Relaxed structures: InAs0.875P0.125/In0.375Al0.625As on InP(001)

Each layer is strained to the substrate's lattice, and an alloy is one quasirandom cell.

A superlattice of the two layers (Al15As45In33P3), relaxed in r2SCAN:
96
Lattice="8.3226 0 0 0 8.3226 0 0 0 36.0009" pbc="T T T"
In 4.164 8.264 0.734
In 8.322 8.266 0.728
In 4.205 4.215 0.823
In 8.281 4.214 0.774
As 2.068 4.187 2.323
P 6.257 4.189 2.326
As 2.079 8.295 2.307
As 6.246 8.297 2.31
In 6.252 2.119 3.824
In 2.073 2.076 3.864
In 2.077 6.245 3.914
In 6.247 6.206 3.872
As 4.173 2.086 5.419
As 8.313 2.084 5.446
As 4.173 6.237 5.456
As 8.312 6.239 5.465
In 4.168 0.009 7.011
In 0.001 4.163 7.037
In 4.162 4.152 7.018
In 8.318 8.321 7.03
As 2.089 4.172 8.603
As 6.235 4.171 8.604
As 2.089 8.312 8.6
As 6.236 8.312 8.601
In 2.079 2.084 10.16
In 6.244 2.078 10.152
In 2.121 6.238 10.206
In 6.204 6.244 10.199
As 4.167 2.079 11.72
As 8.317 2.09 11.732
P 4.168 6.241 11.731
As 8.318 6.235 11.744
In 0 0.008 13.299
In 4.201 4.195 13.252
In 8.28 4.155 13.331
In 4.162 8.287 13.252
As 2.11 4.15 14.816
P 6.209 4.153 14.816
As 2.095 0.011 14.854
As 6.228 0.011 14.853
In 6.219 6.187 16.338
In 2.114 2.098 16.433
In 6.206 2.139 16.386
In 2.103 6.226 16.382
As 8.31 6.142 17.891
As 8.309 2.18 17.96
As 4.174 6.238 17.975
As 4.174 2.083 18.065
Al 4.162 4.199 19.361
Al 8.321 4.196 19.357
Al 4.171 8.282 19.363
In 8.309 8.29 19.386
As 2.081 4.266 20.71
As 6.24 4.267 20.715
As 2.196 8.219 20.819
As 6.122 8.22 20.842
In 2.12 2.114 22.225
In 6.202 2.12 22.235
Al 2.112 6.208 22.235
Al 6.209 6.204 22.244
As 0.001 6.236 23.552
As 0.002 2.075 23.724
As 4.159 6.123 23.667
As 4.158 2.182 23.844
In 0.001 4.198 25.218
Al 4.159 4.192 25.217
In 0 8.274 25.217
In 4.16 8.276 25.216
As 2.191 4.175 26.692
As 6.131 4.175 26.691
As 2.081 8.315 26.806
As 6.24 8.315 26.806
Al 2.114 2.116 28.091
Al 6.208 2.116 28.093
Al 2.114 6.213 28.084
Al 6.208 6.214 28.086
As 0.001 2.197 29.402
As 0.001 6.125 29.353
As 4.159 2.084 29.526
As 4.159 6.243 29.478
In 0.005 8.297 30.83
Al 0 4.192 30.852
Al 4.161 4.193 30.867
Al 4.157 8.294 30.873
As 2.078 4.261 32.216
As 6.245 4.26 32.213
As 2.172 8.232 32.317
As 6.152 8.229 32.296
In 2.097 2.116 33.741
In 6.225 2.104 33.723
Al 2.094 6.215 33.726
Al 6.229 6.223 33.712
As 4.169 6.203 35.099
As 8.316 6.226 35.065
As 4.169 2.11 35.305
As 8.315 2.092 35.266
